Relaxed structures: amorphous Fe71Nb17B12

A learned potential made each cell by melting and quenching, and DFT then relaxed it at 0 K.

A cell of the glass, with its volume free (B12Fe69Nb16), relaxed in r2SCAN:
97
Lattice="10.5392 0 0 0 10.5392 0 0 0 10.5392" pbc="T T T"
Fe 4.429 4.25 0.09
Nb 5.712 7.065 0.115
Fe 4.474 9.53 0.081
Nb 0.56 1.574 0.278
Fe 3.474 1.588 0.287
B 5.516 2.522 0.269
B 10.433 9.689 0.343
Fe 0.499 4.779 0.497
Fe 6.841 4.489 0.607
Fe 8.543 8.436 0.626
Fe 9.118 3.33 0.709
Fe 2.721 5.917 0.701
Fe 1.988 9.714 0.943
Fe 0.292 7.461 1.045
Fe 8.633 0.531 1.052
Fe 5.865 0.685 1.164
Fe 2.395 3.505 1.654
Fe 4.039 7.856 1.818
Fe 6.47 9.116 2.035
Fe 4.614 2.588 2.12
B 2.086 7.358 2.091
B 0.109 3.811 2.244
Fe 9.308 5.669 2.164
Fe 2.056 1.118 2.314
Nb 7.145 2.525 2.371
Fe 6.897 6.641 2.4
Fe 4.035 10.279 2.359
Nb 4.753 5.13 2.544
Nb 10.32 9.947 2.678
Fe 1.422 5.387 2.774
Fe 8.663 8.126 2.966
Fe 9.804 2.103 3.087
Fe 7.898 0.409 3.345
Fe 2.188 9.007 3.313
Fe 7.508 4.629 3.471
Fe 0.354 7.279 3.546
Fe 1.426 3.156 3.791
Fe 5.544 0.541 3.923
Fe 3.099 6.67 3.877
Fe 3.48 2.038 3.993
Nb 5.111 8.189 4.143
Fe 10.093 4.518 4.249
Fe 1.196 0.714 4.462
Fe 5.667 3.177 4.703
Fe 5.813 5.667 4.844
Fe 3.286 4.412 4.901
Fe 3.369 10.374 4.928
Fe 8.396 2.919 4.97
Nb 8.588 6.357 5.008
Nb 7.608 9.12 5.004
Fe 0.038 8.866 5.329
Nb 9.393 0.673 5.642
Fe 2.61 8.309 5.649
Nb 1.266 6.099 5.74
Fe 6.747 1.074 5.787
Nb 0.803 2.824 6.144
Fe 4.246 6.579 6.335
Fe 5.249 9.686 6.332
Nb 3.818 1.897 6.446
Fe 7.253 4.3 6.609
Fe 6.667 7.29 6.633
Fe 1.4 0.123 6.681
B 6.021 2.55 6.94
Fe 4.823 4.323 6.867
B 9.192 2.91 7.036
Fe 9.747 4.924 6.975
Fe 9.402 7.53 7.141
Fe 2.427 4.294 7.357
Fe 1.127 8.32 7.482
B 10.09 9.675 7.535
Fe 7.41 9.803 7.52
B 8.09 5.967 7.626
B 2.76 7.118 7.567
Fe 3.261 9.678 7.727
Fe 7.723 1.676 7.875
Fe 10.259 1.273 7.993
Fe 5.152 8.258 8.361
Fe 2.214 1.695 8.489
B 3.799 3.196 8.602
Fe 6.282 5.665 8.576
Nb 5.128 0.819 8.689
Fe 5.808 3.346 8.834
Fe 0.046 3.499 8.839
Fe 8.194 3.863 8.84
Fe 3.842 5.692 8.797
Nb 0.969 6.029 8.761
Fe 7.634 7.83 8.834
Fe 1.026 10.145 9.12
Fe 10.196 8.237 9.332
Fe 8.992 10.344 9.353
B 9.167 1.999 9.569
B 2.954 10.533 9.619
Fe 2.244 3.759 9.802
Nb 2.654 7.986 9.785
Fe 6.784 9.731 10.021
Nb 8.824 5.975 10.054
Fe 7.294 1.886 10.202

A cell of the glass, with its volume free (B12Fe73Nb18), relaxed in r2SCAN:
103
Lattice="10.8004 0 0 0 10.8004 0 0 0 10.8004" pbc="T T T"
B 10.65 2.536 0.178
Fe 9.699 4.447 0.251
Fe 8.248 10.351 0.303
Fe 1.958 9.548 0.406
B 0.698 7.714 0.523
B 5.604 8.949 0.517
Fe 1.635 3.927 0.615
Fe 5.118 0.117 0.667
B 5.263 4.559 0.676
Fe 4.175 2.516 0.787
Fe 5.234 6.952 0.862
Fe 8.89 1.91 0.996
Fe 6.972 3.266 0.987
B 3.039 0.497 1.2
Fe 2.627 7.09 1.244
Nb 0.116 0.328 1.503
Fe 9.753 8.711 1.483
Fe 8.395 6.695 1.769
Fe 3.902 9.181 1.887
Fe 6.825 1.018 2.012
Fe 10.739 3.037 2.216
Nb 0.251 5.91 2.221
Nb 3.533 4.909 2.323
Fe 2.248 2.131 2.422
Fe 8.645 4.237 2.391
Nb 6.422 5.373 2.456
Nb 6.816 8.943 2.46
Fe 1.152 8.488 2.559
Fe 4.471 0.981 2.862
Fe 8.805 10.566 2.945
Fe 2.229 10.574 3.092
Fe 4.703 7.466 3.44
Fe 8.518 2.068 3.465
Fe 6.182 2.828 3.596
Fe 9.592 7.741 3.741
Fe 1.512 4.03 3.808
B 9.058 5.769 3.794
Fe 2.458 6.969 3.89
Fe 7.244 6.941 4.118
Fe 10.645 9.828 4.053
Fe 3.843 3.159 4.185
Fe 6.829 0.124 4.27
Nb 0.204 1.473 4.434
Fe 9.895 3.873 4.419
Fe 5.142 5.382 4.436
Fe 4.343 9.949 4.432
B 0.762 8.021 4.54
B 5.954 8.556 4.772
Fe 7.586 4.555 4.884
Fe 2.71 1.312 4.985
Fe 8.05 8.79 5.218
Nb 0.298 5.825 5.344
Fe 5.12 1.367 5.397
Nb 3.231 5.342 5.753
Nb 1.893 9.829 5.766
Fe 9.113 10.779 5.817
Nb 7.73 2.19 5.984
Fe 5.564 3.752 5.988
Fe 1.111 3.205 6.112
Fe 8.744 6.381 6.065
Fe 4.108 8.212 6.106
Fe 10.219 8.448 6.094
Fe 6.123 6.664 6.26
Fe 1.803 7.463 6.254
Nb 6.206 9.947 6.632
Fe 3.461 2.76 6.791
Fe 9.586 4.068 6.797
Fe 3.865 0.231 7.177
Fe 10.17 1.797 7.151
Fe 7.168 4.689 7.57
Fe 0.027 10.29 7.65
Fe 5.731 2.001 7.82
Fe 1.69 1.274 7.878
Fe 4.655 4.827 7.947
Nb 1.735 4.768 7.973
Fe 8.098 0.715 8.104
Fe 3.226 7.077 8.138
B 4.264 9.067 8.059
Nb 0.286 7.369 8.222
Fe 7.943 6.895 8.266
Nb 8.625 9.192 8.353
Fe 2.131 9.247 8.5
Fe 5.567 7.329 8.574
Fe 9.646 5.289 8.711
Nb 8.383 3.027 9.129
Fe 0.306 3.195 9.074
Fe 3.298 2.744 9.199
Nb 5.981 10.12 9.25
B 1.176 10.755 9.515
Fe 10.035 0.875 9.621
Fe 3.364 0.194 9.714
Fe 5.627 3.505 9.678
B 4.959 1.499 9.78
B 2.021 7.642 10.026
Fe 10.598 9.288 10.058
Nb 3.653 5.517 10.169
Fe 3.974 8.434 10.158
Fe 6.91 1.445 10.322
Nb 7.139 5.536 10.293
Fe 0.92 5.864 10.26
Fe 9.584 6.993 10.449
Fe 1.665 1.601 10.652
Fe 7.422 8.099 10.688

A cell of the glass, with its volume free (B12Fe69Nb16), relaxed in r2SCAN:
97
Lattice="10.5469 0 0 0 10.5469 0 0 0 10.5469" pbc="T T T"
Fe 9.325 0.252 0.094
Fe 6.158 7.749 0.295
Fe 10.348 8.575 0.271
Fe 3.836 8.968 0.281
Fe 6.661 0.188 0.357
Fe 8.566 6.895 0.412
B 0.119 1.812 0.554
Fe 7.059 4.905 0.674
Fe 1.428 10.307 0.692
Fe 6.067 2.633 0.822
Fe 8.65 2.648 0.762
Fe 3.321 6.759 0.805
B 4.045 3.154 0.903
Nb 0.608 6.171 0.87
Nb 4.049 0.783 1.003
B 1.869 8.232 1.127
Fe 2.075 2.202 1.239
Fe 2.528 4.514 1.493
Fe 8.31 9.074 1.476
Fe 4.914 4.904 1.99
Fe 8.995 4.879 2.009
Fe 0.302 3.405 2.057
Fe 7.767 0.968 2.403
Fe 4.86 7.23 2.388
Nb 5.915 9.46 2.417
Fe 10.155 0.972 2.503
Fe 9.71 7.373 2.549
Fe 3.183 9.169 2.541
B 5.798 1.403 2.68
Fe 7 3.572 2.719
Fe 0.675 9.187 2.68
Nb 7.235 6.644 2.852
Fe 4.252 2.801 2.972
B 8.987 2.772 2.978
Fe 1.951 0.82 3.117
Fe 0.242 5.44 3.448
Nb 2.442 6.704 3.352
Fe 4.235 0.507 3.842
Fe 2.358 4.088 3.941
Nb 8.398 9.097 4.113
Fe 5.513 5.009 4.288
Fe 6.48 0.119 4.605
Fe 8.584 1.416 4.618
Fe 6.366 2.435 4.621
B 9.138 6.771 4.565
Fe 0.376 7.859 4.64
Nb 0.232 2.829 4.719
Nb 8.469 4.452 4.734
Nb 4.834 7.984 4.756
Fe 2.486 9.322 4.809
Nb 0.19 10.375 5.124
Fe 2.412 1.455 5.316
Fe 4.221 3.068 5.442
Fe 7.252 6.747 5.518
B 2.365 7.356 5.618
Fe 3.652 5.615 5.672
Nb 0.464 5.775 5.974
Fe 4.243 10.538 6.152
Fe 6.358 4.243 6.385
Fe 9.233 8.061 6.476
Fe 2.162 3.752 6.621
Fe 8.275 2.536 6.697
Nb 6.573 9.183 6.706
B 2.151 10.409 6.696
Fe 8.783 0.105 6.829
Nb 5.886 1.598 6.976
Fe 1.14 8.482 6.968
Fe 3.589 8.465 7.032
Fe 0.534 1.432 7.081
Fe 8.34 5.428 7.239
Fe 5.53 6.377 7.215
Fe 10.072 3.814 7.446
Fe 3.114 1.732 7.628
Fe 2.497 6.38 7.584
B 7.619 7.363 7.628
Fe 4.396 4.042 7.726
B 1.109 4.804 8.187
B 1.253 2.944 8.316
Nb 10.181 6.779 8.591
B 6.285 7.98 8.63
Fe 10.494 9.833 8.616
Fe 2.81 10.076 8.695
Fe 7.557 0.77 8.806
Nb 7.218 3.453 8.897
Fe 9.631 2.065 9.034
Fe 5.379 9.9 9.005
Fe 4.331 7.386 9.057
Fe 7.13 6.192 9.198
Fe 4.989 1.948 9.349
Fe 8.113 8.879 9.309
Fe 1.353 1.234 9.488
Fe 1.83 8.017 9.517
Fe 2.938 3.071 9.671
Fe 2.302 5.483 9.672
Fe 9.147 4.717 9.905
Nb 4.803 4.934 10.048
Fe 0.637 3.692 10.161

A cell of the glass, with its volume free (B12Fe73Nb18), relaxed in r2SCAN:
103
Lattice="10.8017 0 0 0 10.8017 0 0 0 10.8017" pbc="T T T"
Fe 6.216 2.95 0.293
Fe 9.924 8.832 0.391
Fe 1.177 7.463 0.546
Fe 6 8.048 0.485
B 6.421 0.842 0.686
Fe 1.12 2.471 0.822
Fe 9.738 6.037 0.752
Fe 7.766 9.98 0.9
Fe 1.061 10.319 1.003
Fe 5.182 10.182 1.409
Nb 5.301 5.586 1.541
Nb 3.38 1.138 1.58
Fe 8.391 1.544 1.627
Fe 1.149 4.937 1.641
Fe 3.089 6.512 1.574
B 4.906 3.264 1.866
Fe 10.01 3.369 1.884
B 4.461 8.188 1.923
B 10.636 1.271 2.057
Nb 8.131 7.328 2.069
Nb 7.658 4.2 2.21
Fe 2.569 8.963 2.264
Fe 9.706 10.182 2.329
Fe 5.838 1.585 2.532
Fe 3.121 3.944 2.566
Fe 0.126 8.125 2.67
Fe 6.194 8.368 2.939
Fe 1.513 0.309 3.102
Fe 10.121 5.709 3.241
Nb 7.31 10.507 3.616
Nb 0.985 2.871 3.685
B 4.131 5.429 3.683
Nb 1.823 6.271 3.685
Fe 4.141 7.486 3.859
Nb 4.315 10.135 3.937
Fe 9.76 1.036 3.991
Fe 7.715 2.301 3.971
Fe 5.398 3.754 4.014
Fe 6.278 6.051 3.958
Fe 8.807 8.552 4.21
Fe 3.361 1.866 4.275
Fe 9.436 3.783 4.509
Fe 1.879 8.964 4.539
B 7.382 4.365 4.569
Fe 5.635 1.391 5.021
Fe 2.865 4.246 4.998
Fe 10.718 7.534 5.144
Fe 1.034 0.398 5.312
Fe 8.704 5.964 5.313
Fe 0.446 4.838 5.515
Nb 6.459 8.066 5.526
Fe 4.264 5.985 5.832
Fe 9.872 9.894 5.932
Fe 7.998 0.697 6.109
Fe 10.163 2.112 6.061
Fe 2.062 6.845 6.121
Fe 3.876 8.723 6.119
Fe 3.169 0.454 6.241
Fe 7.594 3.05 6.243
Fe 6.462 5.17 6.245
B 8.933 7.853 6.276
Fe 1.753 2.573 6.431
Nb 4.68 3.078 6.555
Fe 1.453 8.995 6.941
Nb 5.51 10.62 6.964
Fe 10.56 6.373 7.291
B 5.597 6.647 7.37
Fe 7.856 9.294 7.368
Fe 9.899 4.036 7.566
Fe 7.723 6.749 7.563
Nb 2.184 4.751 7.664
Nb 0.692 0.446 7.917
Fe 3.663 7.335 7.974
Fe 10.057 8.473 8.066
B 7.563 0.321 8.193
Fe 6.294 1.838 8.154
Fe 9.089 1.833 8.198
Fe 4.561 4.954 8.171
Fe 3.242 1.942 8.324
Fe 5.689 8.503 8.263
Fe 3.217 10.017 8.377
Nb 7.191 4.109 8.564
Fe 1.543 7.238 8.788
Fe 0.717 2.683 9.034
B 5.041 3.131 9.146
Fe 9.142 5.746 9.178
Fe 9.117 10.32 9.216
Fe 5.651 6.581 9.515
Fe 0.945 9.373 9.646
Fe 6.405 10.16 9.737
B 10.5 7.287 9.798
Nb 8.052 7.945 9.818
Nb 0.688 5.032 10.036
Fe 2.192 0.801 10.106
Fe 4.788 1.086 10.054
Fe 7.753 1.4 10.065
B 5.392 4.621 10.095
Fe 3.351 6.027 10.053
Fe 9.171 3.412 10.393
Nb 3.565 8.734 10.512
Fe 10.269 0.986 10.667
Nb 3.354 3.561 10.707
Fe 7.398 5.497 10.799
